Relaxed surfaces of SiTlCsLi2O4 (Ima2)

Miller indices refer to the conventional cell with roughly a = 11.5 Å, b = 8.8 Å, c = 5.0 Å. A slab's termination, or an adsorbate's site, needn't be the most stable one. Unless it was free, the lattice is the bulk crystal's, which may come from another functional.

A (100) slab (4 Cs, 8 Li, 16 O, 4 Si and 4 Tl atoms), relaxed in r2SCAN+rVV10 with the first 12 atoms held:
36
Lattice="5.0619 0 0 0 8.8352 0 0 0 28.0266" pbc="T T F"
O 4.159 0.979 12.047
O 1.628 3.439 12.047
O 3.489 5.449 11.986
O 0.958 7.804 11.986
Cs 1.787 1.037 14.013
Cs 4.318 3.381 14.013
Tl 1.788 5.656 14.013
Tl 4.319 7.597 14.013
O 4.159 0.979 15.979
O 1.628 3.439 15.979
O 3.489 5.449 16.04
O 0.958 7.804 16.04
Cs 4.389 5.46 8.406
Tl 4.219 1.073 8.554
O 4.138 7.946 10.106
O 0.934 1.053 10.213
O 1.632 5.407 10.174
O 3.536 3.375 10.25
Li 2.542 7.068 10.963
Si 0.025 0.005 11.118
Li 2.573 1.841 11.074
Li 0.095 2.671 11.071
Si 2.551 4.404 11.087
Li 0.135 6.142 11.275
Li 2.666 7.111 16.752
Si 0.02 0.014 16.94
Si 2.556 4.412 16.908
Li 2.626 1.747 16.955
Li 0.042 2.576 16.953
Li 0.011 6.185 17.063
O 1.006 1.043 17.776
O 3.465 3.365 17.814
O 1.607 5.306 17.921
O 4.163 7.846 17.853
Tl 1.688 3.345 19.473
Cs 1.858 7.793 19.621

A (010) slab (6 Cs, 12 Li, 24 O, 6 Si and 6 Tl atoms), relaxed in r2SCAN+rVV10:
54
Lattice="5.0619 0 0 0 11.6466 0 0 0 28.7896" pbc="T T F"
Tl 2.281 2.912 7.965
Cs 4.101 8.735 8.078
O 3.452 0.979 8.921
O 3.452 4.845 8.921
O 1.637 6.928 9.01
O 1.637 10.542 9.01
Li 0.046 5.83 9.488
Li 0.046 11.64 9.488
Si 2.556 5.855 9.854
Si 2.556 11.615 9.854
Tl 1.591 8.735 10.741
O 1.491 0.738 10.846
O 1.491 5.085 10.846
O 3.694 6.634 10.775
O 3.694 10.836 10.775
Cs 4.401 2.912 10.929
Li 0.042 5.873 11.899
Li 0.042 11.597 11.899
Li 2.553 5.944 12.545
Li 2.553 11.526 12.545
Tl 4.328 8.735 12.915
O 4.1 0.873 13.353
Cs 1.834 2.912 13.403
O 4.1 4.951 13.353
O 0.918 6.737 13.403
O 0.918 10.733 13.403
Si 5.016 0 14.395
Si 5.016 5.823 14.395
O 0.918 0.914 15.386
O 0.918 4.909 15.386
O 4.1 6.696 15.437
Cs 1.834 8.735 15.387
O 4.1 10.774 15.437
Tl 4.328 2.912 15.875
Li 2.553 0.121 16.245
Li 2.553 5.702 16.245
Li 0.042 0.05 16.89
Li 0.042 5.773 16.89
O 1.491 6.562 17.943
Cs 4.401 8.735 17.86
O 1.491 10.908 17.943
O 3.694 0.81 18.014
Tl 1.591 2.912 18.049
O 3.694 5.013 18.014
Si 2.556 0.032 18.935
Si 2.556 5.792 18.935
Li 0.046 0.006 19.302
Li 0.046 5.817 19.302
O 1.637 1.105 19.78
O 1.637 4.718 19.78
O 3.452 6.802 19.869
O 3.452 10.668 19.869
Cs 4.101 2.912 20.711
Tl 2.281 8.735 20.825

A (011) slab (6 Cs, 12 Li, 24 O, 6 Si and 6 Tl atoms), relaxed in r2SCAN+rVV10 with the first 18 atoms held:
54
Lattice="7.7351 0 0 -1.0329 7.6658 0 0 0 28.862" pbc="T T F"
Cs 5.551 1.925 12.582
O 0.719 2.26 13.637
O 5.494 4.848 13.637
Tl 2.39 7.157 13.647
Li 0.197 0.167 13.665
Li 3.491 4.05 13.665
O 3.261 2.294 14.611
O 5.189 7.371 14.611
Si 1.691 1.935 14.917
Tl 0.453 4.942 14.878
Si 5.042 5.767 14.917
O 1.458 0.324 15.227
O 3.477 5.322 15.227
Cs 6.061 2.509 15.943
O 1.304 2.836 16.252
Li 3.144 3.654 16.28
O 5.987 5.504 16.252
Li 6.553 7.437 16.28
Cs 0.836 5.38 7.42
Tl 5.479 1.843 8.827
O 2.228 4.038 9.293
O -0.68 6.58 9.293
Li 1.524 2.268 9.551
Li 5.395 5.646 9.551
O -0.156 1.531 9.962
O 4.89 3.883 9.962
Tl 2.318 7.075 10.4
Si 3.319 3.703 10.469
Si 6.578 7.617 10.469
O 2.989 2.116 10.82
O 5.049 7.077 10.82
Cs 0.032 4.46 11.468
O 3.122 4.654 11.786
O -0.188 7.548 11.786
Li 1.634 1.608 12.101
Li 4.726 5.667 12.101
Cs 3.895 0.031 17.196
O 6.841 0.294 17.96
O 3.762 2.987 17.96
Li 1.859 2.259 18.055
Li 5.341 5.977 18.055
Tl 0.738 5.268 18.358
O 1.569 0.61 19.097
O 3.747 5.469 19.097
Tl 6.467 2.974 19.248
Si 0.017 0.118 19.317
Si 3.465 3.866 19.317
O 1.902 3.533 19.712
O 6.598 6.19 19.712
Li 1.185 1.99 20.431
Li 5.165 5.273 20.431
O 7.181 1.104 20.515
O 4.519 3.431 20.515
Cs 4.267 0.457 20.897

A (211) slab (12 Cs, 24 Li, 48 O, 12 Si and 12 Tl atoms), relaxed in r2SCAN+rVV10 with the first 42 atoms held:
108
Lattice="10.1825 0 0 -5.0326 14.5879 0 0 0 26.8997" pbc="T T F"
O 7.248 2.542 11.573
O -0.36 9.836 11.573
Tl 6.222 4.987 11.697
Tl -1.385 12.281 11.697
O 5.492 0.01 11.89
O -2.116 7.304 11.89
Li 2.319 0.718 12.458
Li 7.411 0.779 12.504
Cs -0.728 4.346 12.547
Li 4.894 8.012 12.458
Li -0.197 8.073 12.504
Cs 1.847 11.64 12.547
O 1.277 6.718 12.667
O 3.851 14.012 12.667
O 0.4 1.52 13.029
O 2.975 8.814 13.029
O 3.946 6.395 13.195
O -3.662 13.689 13.195
Cs 2.564 3.725 13.37
Cs 5.139 11.019 13.37
Si -2.511 7.288 13.481
Si 2.58 7.288 13.481
Si -5.027 14.582 13.481
Si 0.064 14.582 13.481
O 3.793 0.934 13.806
O 6.368 8.228 13.806
O 7.248 5.778 14.014
O -0.36 13.072 14.014
Tl 5.796 3.084 14.22
Tl -1.812 10.377 14.22
O 6.462 0.514 14.261
O -1.145 7.808 14.261
Li 5.421 6.437 14.546
Li -2.187 13.731 14.546
Li 0.33 6.498 14.592
Li 2.904 13.792 14.592
O 2.157 7.191 15.079
O 4.732 14.485 15.079
Tl 8.739 2.342 15.203
Tl 1.131 9.636 15.203
O 0.4 4.659 15.396
O 2.975 11.953 15.396
Tl 3.419 8.234 8.242
O 3.117 2.351 8.447
O 5.468 9.702 8.444
Cs -1.357 14.211 8.518
Cs 6.797 6.939 8.794
Li 4.842 2.858 8.863
Li -2.852 10.154 8.929
O 6.432 2.059 9.188
O -1.228 9.283 9.199
Li -0.207 3.293 9.264
Li 2.257 10.847 9.465
Cs 2.397 13.947 9.495
O 8.184 4.195 9.639
O 0.452 11.494 9.625
Cs 0.046 6.51 9.684
O 9.09 1.755 9.827
O 1.497 9.127 9.752
Si 2.623 2.532 9.971
Si 7.726 2.651 9.99
Si 0.053 9.943 9.969
Si 5.126 9.903 10.036
O 1.393 3.617 10.22
O 3.893 10.941 10.335
Tl 3.257 5.521 10.532
O 2.153 1.113 10.644
O 4.598 8.417 10.559
O 3.981 3.153 10.748
O 6.541 10.34 10.736
Tl -4.466 13.295 10.708
Li 0.345 1.722 11.082
Li 5.458 1.81 11.054
Li 2.841 8.974 11.146
Li -2.157 9.112 11.097
Li 7.442 5.428 15.919
Li 2.262 5.487 15.947
Li -0.34 12.703 15.895
Li 4.815 12.709 15.905
Cs 4.35 8.954 16.204
O 3.795 4.305 16.277
O -3.919 11.426 16.305
O -2.098 13.472 16.366
O 6.446 3.78 16.731
O 5.671 6.275 16.665
Cs 4.669 1.109 16.815
O -1.241 11.074 16.788
Si 2.506 11.931 16.944
Si 0.003 4.528 16.953
Si 5.163 4.744 17.027
Cs -2.26 8.417 17.004
Si -2.567 12.059 17.048
O 1.218 12.939 17.265
O -0.53 3.051 17.398
O -1.26 5.538 17.386
O 1.982 10.458 17.408
Cs 0.931 0.485 17.743
Li 7.957 3.818 17.803
O 1.305 5.047 17.845
Li 0.266 11.263 17.835
O 3.784 12.532 17.823
Li 2.974 4.358 18.043
Li 5.466 11.741 18.165
O 4.741 4.727 18.638
O -3.017 12.238 18.586
Tl 2.479 14.221 18.81
Tl 0.149 6.59 19.098
Tl 5.463 6.769 19.173

A (211) slab (6 Cs, 12 Li, 24 O, 6 Si and 6 Tl atoms), relaxed in r2SCAN+rVV10 with the first 20 atoms held:
54
Lattice="7.7351 0 0 -3.3897 9.6018 0 0 0 26.7759" pbc="T T F"
O 2.926 5.988 11.573
Tl 0.961 4.207 11.697
O 5.898 5.175 11.89
Li 6.286 1.948 12.458
Li 4.534 6.729 12.504
Cs 0.49 7.469 12.547
O -2.414 8.569 12.667
O 2.779 9.473 13.029
O 0.391 1.592 13.195
Cs 3.369 1.177 13.37
Si 0.003 0.007 13.481
Si -1.691 4.808 13.481
O 5.592 3.266 13.806
O -0.126 4.911 14.014
Tl 2.898 4.439 14.22
O 5.099 5.923 14.261
Li -0.14 2.969 14.546
Li -1.892 7.749 14.592
O -3.153 9.242 15.079
Tl 2.617 7.461 15.203
Tl 6.589 0.458 8.197
O 4.563 1.916 8.404
Cs -1.07 4.111 8.813
Li 3.481 3.534 8.902
O 3.718 5.351 9.182
Li 1.127 8.109 9.417
O 1.081 6.209 9.613
Cs -1.871 7.465 9.731
O 2.979 7.968 9.741
Si 4.465 1.525 9.995
Si 2.681 6.334 9.972
O 3.893 0.018 10.28
O 6.039 1.518 10.538
O 3.561 2.703 10.68
Tl 1.153 1.172 10.777
Li 4.198 4.51 11.157
Li 2.594 9.265 11.162
O -0.228 8.462 15.323
Li 1.802 0.4 15.949
Li 0.075 5.163 15.882
O 2.444 2.238 16.104
Cs 5.747 1.15 16.423
O -0.039 3.286 16.435
O 1.985 4.913 16.514
Si 1.522 3.345 16.937
Si -0.001 8.096 16.888
Cs 4.935 4.554 17.242
O -0.624 6.619 17.303
O 1.573 8.01 17.314
O -0.846 9.244 17.742
Li 1.324 6.142 17.789
Li 2.548 1.473 18.095
O 1.826 3.084 18.491
Tl -2.201 7.762 18.879

A (110) slab (4 Cs, 8 Li, 16 O, 4 Si and 4 Tl atoms), relaxed in r2SCAN+rVV10 with the first 13 atoms held:
36
Lattice="5.0619 0 0 2.5309 7.3093 0 0 0 29.7862" pbc="T T F"
O 4.159 6.685 12.902
Si 5.072 5.34 13.11
O 4.159 3.995 13.319
Cs 4.318 0.977 14.044
O 6.02 5.422 14.467
Li 2.605 4.29 14.557
Li 5.136 3.78 15.229
O 1.628 2.508 15.278
Tl 4.319 6.911 15.856
O 3.489 3.998 16.343
Si 2.542 2.67 16.63
O 3.489 1.342 16.917
Tl 6.85 5.738 17.403
Tl 2.15 5.56 8.119
O 3.913 0.401 8.502
Li 2.199 0.96 8.817
O 0.78 2.129 9.402
Si 4.946 0.8 9.71
O 3.546 6.884 9.813
Tl 4.418 3.959 10.168
O 4.119 0.849 11.104
Li 5.128 6.914 11.113
O 6.007 5.265 11.735
Li 2.597 6.376 11.68
Cs 1.814 2.481 12.178
Li 5.168 1.511 17.901
O 1.634 2.805 17.995
Li 2.585 1.094 18.632
O 3.502 7.23 18.658
Cs 4.332 4.233 19.264
O 4.049 1.122 20.019
Si 2.644 7.207 20.088
O 6.806 5.827 20.17
Li 5.402 6.988 20.782
O 1.181 0.059 21.286
Cs 1.805 2.758 21.493

A (101) slab (6 Cs, 12 Li, 24 O, 6 Si and 6 Tl atoms), relaxed in r2SCAN+rVV10 with the first 20 atoms held:
54
Lattice="7.7351 0 0 -2.6892 7.2526 0 0 0 30.423" pbc="T T F"
O 4.565 3.398 12.832
O -0.198 4.263 12.948
O 4.871 0.8 13.586
Si 4.419 2.307 14.048
Li 2.867 0.182 14.091
Li 5.929 4.461 14.121
Tl -0.17 1.627 14.517
Cs 2.238 5.088 14.516
O 2.854 2.14 14.564
O 5.142 5.993 15.154
O 5.364 2.906 15.269
O -0.051 6.61 15.907
Li 2.521 1.451 16.412
Li 4.62 4.345 16.442
Si -1.621 6.51 16.369
Cs 5.437 0.335 16.838
Tl 0.11 3.797 16.838
O 0.681 0.783 16.885
O 2.909 4.55 17.475
O -1.854 5.415 17.591
O 6.267 2.406 8.432
Cs 3.878 3.767 8.889
O 3.971 6.995 9.249
Tl -1.38 7.094 9.154
Li -0.519 3.532 9.54
Si 6.186 1.297 9.598
Li 2.115 6.499 9.814
O 4.674 1.075 10.188
O -1.155 4.97 10.586
O -0.56 1.936 10.783
O 1.475 5.216 11.031
Si -0.01 5.368 11.72
Li 4.02 0.648 11.844
Tl 1.681 2.638 11.759
Li 6.154 3.25 11.802
Cs 4.395 6.361 12.088
O -0.234 6.868 12.31
O 3.139 1.958 18.314
Li 1.206 1.398 18.629
Li 4.258 5.632 18.604
Si 2.748 3.495 18.712
Tl 5.767 2.902 19.021
Cs 0.471 6.325 19.192
O 1.23 3.416 19.349
O 3.503 7.025 19.775
O 3.774 4.028 19.921
O 0.929 0.629 20.673
Li 0.515 2.582 20.784
Li 3.397 5.494 20.914
Si 7.034 0.47 20.974
O 6.541 1.98 21.331
Cs 3.785 1.85 21.873
O 4.198 6.618 22.213
Tl -1.356 6.157 22.465
